Relaxed surfaces of WN2 (P-6m2)

Miller indices refer to the conventional cell with roughly a = 2.9 Å, c = 3.9 Å. A slab's termination, or an adsorbate's site, needn't be the most stable one. Unless it was free, the lattice is the bulk crystal's, which may come from another functional.

A (0001) slab (8 N and 4 W atoms), relaxed in r2SCAN:
12
Lattice="2.9099 0 0 -1.4549 2.52 0 0 0 28.8957" pbc="T T F"
N 0 1.68 7.508
W 0 0 8.563
N 0 1.68 9.856
N 0 1.68 11.263
W 0 0 12.501
N 0 1.68 13.741
N 0 1.68 15.155
W 0 0 16.394
N 0 1.68 17.633
N 0 1.68 19.039
W 0 0 20.333
N 0 1.68 21.388
